Relaxed surfaces of MoScGa2FeRu3 (Cmme)

Miller indices refer to the conventional cell with roughly a = 8.7 Å, b = 8.6 Å, c = 6.1 Å. A slab's termination, or an adsorbate's site, needn't be the most stable one. Unless it was free, the lattice is the bulk crystal's, which may come from another functional.

A (001) slab (4 Fe, 8 Ga, 4 Mo, 12 Ru and 4 Sc atoms, net moment 2.6 μB), relaxed in PBEsol with the first 16 atoms held:
32
Lattice="6.0369 0 0 -0.0441 6.0367 0 0 0 25.501" pbc="T T F"
Fe 1.498 1.509 10.321
Ru 4.517 1.509 10.391
Ru 1.476 4.528 10.391
Ru 4.495 4.528 10.386
Ga 0 0 11.964
Sc 3.018 0 11.964
Sc -0.022 3.018 11.964
Ga 2.996 3.018 11.964
Ru 1.498 1.509 13.542
Ru 4.517 1.509 13.537
Ru 1.476 4.528 13.537
Fe 4.495 4.528 13.607
Mo 0 0 15.007
Ga 3.018 0 15.007
Ga -0.022 3.018 15.007
Mo 2.996 3.018 15.007
Ru 1.498 1.509 7.57
Ru 4.517 1.509 7.55
Ru 1.476 4.528 7.55
Fe 4.495 4.528 7.568
Mo 0.021 0.021 8.868
Ga 3.014 0.004 8.947
Ga -0.018 3.014 8.947
Mo 2.975 2.997 8.868
Fe 1.498 1.509 16.47
Ru 4.517 1.509 16.54
Ru 1.476 4.528 16.54
Ru 4.495 4.528 16.553
Ga 0.043 0.043 17.879
Ga 2.954 2.975 17.879
Sc 3.008 0.011 18.08
Sc -0.011 3.008 18.08

A (010) slab (6 Fe, 12 Ga, 6 Mo, 18 Ru and 6 Sc atoms, net moment 4 μB), relaxed in PBEsol with the first 16 atoms held:
48
Lattice="6.0871 0 0 0 8.5686 0 0 0 25.5327" pbc="T T F"
Ru 1.466 0 11.703
Fe 4.687 0 11.703
Ga 0 2.142 11.703
Sc 3.044 2.142 11.703
Fe 1.4 4.284 11.703
Ru 4.622 4.284 11.703
Ga 0 6.426 11.703
Sc 3.044 6.426 11.703
Mo 0 0 13.83
Ga 3.044 0 13.83
Ru 1.47 2.142 13.83
Ru 4.617 2.142 13.83
Mo 0 4.284 13.83
Ga 3.044 4.284 13.83
Ru 1.47 6.426 13.83
Ru 4.617 6.426 13.83
Ga 0 2.142 7.246
Ga 0 6.426 7.246
Sc 3.044 2.142 7.311
Sc 3.044 6.426 7.311
Ru 4.777 0 7.564
Ru 1.31 4.284 7.564
Fe 1.328 0 7.8
Fe 4.759 4.284 7.8
Ru 1.49 2.065 9.5
Ru 4.597 2.219 9.5
Ru 4.597 6.35 9.5
Ru 1.49 6.503 9.5
Ga 3.116 0 9.599
Ga 2.971 4.284 9.599
Mo 5.918 0 9.72
Mo 0.169 4.284 9.72
Fe 1.417 0 15.967
Ru 4.619 0 15.979
Ga 0 2.142 15.974
Sc 3.044 2.142 15.965
Ru 1.468 4.284 15.979
Fe 4.67 4.284 15.967
Ga 0 6.426 15.974
Sc 3.044 6.426 15.965
Mo 0.111 0 17.911
Mo 5.976 4.284 17.911
Ru 1.528 2.126 18.054
Ru 4.559 2.158 18.054
Ru 1.528 6.443 18.054
Ru 4.559 6.41 18.054
Ga 3.035 0 18.2
Ga 3.052 4.284 18.2

A (111) slab (6 Fe, 12 Ga, 6 Mo, 18 Ru and 6 Sc atoms, net moment 3.9 μB), relaxed in PBEsol with the first 16 atoms held:
48
Lattice="6.0369 0 0 0.0441 8.5729 0 0 0 25.7409" pbc="T T F"
Fe 1.498 4.254 11.736
Mo 2.996 2.197 11.822
Ga 6.015 2.197 11.822
Ru 4.517 4.303 11.786
Sc 3.018 6.483 11.822
Ga 6.037 6.483 11.822
Ru 1.476 0.09 11.858
Fe 4.495 0.14 11.907
Ru 1.476 2.178 13.929
Ru 4.495 2.174 13.925
Ga 2.974 0.071 13.965
Mo 5.993 0.071 13.965
Ga 2.996 4.358 13.965
Sc 6.015 4.358 13.965
Ru 1.498 6.541 14.005
Ru 4.517 6.537 14.001
Sc 3.026 2.448 7.329
Ga 5.997 6.668 7.308
Ga 6.002 2.046 7.469
Ru 4.239 0.006 7.625
Ru 1.207 4.416 7.614
Mo 3.099 6.162 7.573
Fe 1.801 8.491 7.678
Fe 4.774 4.457 7.777
Ru 1.533 2.187 9.614
Ru 4.499 2.263 9.643
Ru 4.542 6.405 9.611
Ru 1.537 6.461 9.579
Sc 5.969 0.046 9.678
Ga 2.986 4.307 9.665
Ga 3.065 0.059 9.847
Mo 0.099 4.301 9.866
Fe 1.424 0.016 16.038
Ru 4.499 0.06 16.103
Sc 2.964 2.229 16.076
Ga 6 2.208 16.105
Ru 1.487 4.417 16.147
Ga 6.008 6.533 16.12
Mo 2.969 6.566 16.124
Fe 4.48 4.443 16.176
Mo 5.886 4.351 18.04
Ru 1.54 6.488 18.148
Ga 2.912 0.114 18.247
Ru 1.496 2.34 18.182
Ru 4.399 2.332 18.165
Ru 4.405 6.467 18.152
Sc 5.98 0.124 18.341
Ga 2.958 4.398 18.508

A (100) slab (6 Fe, 12 Ga, 6 Mo, 18 Ru and 6 Sc atoms, net moment 4.3 μB), relaxed in PBEsol with the first 16 atoms held:
48
Lattice="6.0871 0 0 0 8.5062 0 0 0 25.6107" pbc="T T F"
Mo 0 0 11.734
Ga 3.044 0 11.734
Fe 1.4 2.127 11.734
Ru 4.622 2.127 11.734
Mo 0 4.253 11.734
Ga 3.044 4.253 11.734
Ru 1.466 6.38 11.734
Fe 4.687 6.38 11.734
Ru 1.47 0 13.876
Ru 4.617 0 13.876
Ga 0 2.127 13.876
Sc 3.044 2.127 13.876
Ru 1.47 4.253 13.876
Ru 4.617 4.253 13.876
Ga 0 6.38 13.876
Sc 3.044 6.38 13.876
Ga 3.044 0 7.315
Ga 3.044 4.253 7.315
Mo 0 0 7.538
Ru 1.477 2.127 7.453
Fe 4.627 2.127 7.528
Mo 0 4.253 7.538
Fe 1.46 6.38 7.528
Ru 4.611 6.38 7.453
Ru 4.612 0.013 9.557
Ga 0.028 2.127 9.618
Sc 3.003 2.127 9.623
Ru 4.612 4.24 9.557
Ru 1.475 4.266 9.557
Sc 3.084 6.38 9.623
Ga 6.059 6.38 9.618
Ru 1.475 8.493 9.557
Mo 0 0 15.995
Ga 3.044 0 16.012
Ru 1.496 2.127 16.037
Fe 4.657 2.127 16.034
Mo 0 4.253 15.995
Ga 3.044 4.253 16.012
Fe 1.43 6.38 16.034
Ru 4.591 6.38 16.037
Ru 4.69 0.023 18.003
Ru 4.69 4.23 18.003
Ru 1.397 4.276 18.003
Ru 1.397 8.483 18.003
Sc 3.048 2.127 18.238
Sc 3.039 6.38 18.238
Ga 0.013 2.127 18.303
Ga 6.074 6.38 18.303

A (112) slab (8 Fe, 16 Ga, 8 Mo, 24 Ru and 8 Sc atoms, net moment 6.2 μB), relaxed in PBEsol with the first 28 atoms held:
64
Lattice="6.0369 0 0 0.0882 13.5211 0 0 0 25.679" pbc="T T F"
Ga 2.996 1.415 10.801
Sc 6.015 1.415 10.801
Mo 3.04 8.176 10.801
Ga 6.059 8.176 10.801
Fe 1.542 10.154 11.372
Ru 4.561 10.185 11.435
Ru 1.498 3.473 11.531
Ru 4.517 3.471 11.526
Ga 3.018 5.481 12.16
Mo 6.037 5.481 12.16
Sc 3.063 12.241 12.16
Ga 6.081 12.241 12.16
Ru 1.52 7.49 12.794
Ru 4.539 7.488 12.789
Ru 1.476 0.776 12.885
Fe 4.495 0.808 12.948
Mo 2.996 2.785 13.519
Ga 6.015 2.785 13.519
Ga 3.04 9.546 13.519
Sc 6.059 9.546 13.519
Fe 1.498 4.763 14.09
Ru 4.517 4.795 14.153
Ru 1.542 11.604 14.249
Ru 4.561 11.602 14.244
Ga 2.974 0.09 14.878
Mo 5.993 0.09 14.878
Sc 3.018 6.851 14.878
Ga 6.037 6.851 14.878
Ru 1.714 11.556 7.615
Fe 4.506 11.387 7.72
Ga 6.116 13.499 7.844
Mo 2.896 0.152 8.146
Sc 6.048 6.817 8.139
Ga 3.116 6.901 8.289
Ru 4.599 1.885 8.732
Fe 1.435 1.854 8.785
Ru 1.604 8.855 8.798
Ru 4.546 8.937 8.777
Sc 3.046 4.08 9.313
Ga 6.02 4.07 9.429
Mo 0.143 10.839 9.513
Ga 3.028 10.837 9.578
Ru 4.588 12.845 9.993
Ru 1.501 6.123 10.125
Ru 1.566 12.903 10.079
Fe 4.558 6.161 10.208
Ru 1.49 2.126 15.566
Ru 4.492 2.129 15.562
Ru 1.527 8.91 15.601
Fe 4.539 8.913 15.63
Ga 6.055 10.918 16.125
Ga 2.96 4.212 16.215
Mo 3.088 10.826 16.247
Sc 6.02 4.222 16.395
Ru 1.577 6.39 16.942
Ru 4.423 6.384 16.914
Fe 1.531 12.8 16.88
Ru 4.591 12.891 16.891
Ga 6.043 1.264 17.449
Mo 5.954 8.214 17.433
Sc 3.035 1.45 17.576
Ga 3.001 8.311 17.882
Ru 1.501 10.425 18.042
Ru 4.669 10.258 18.062
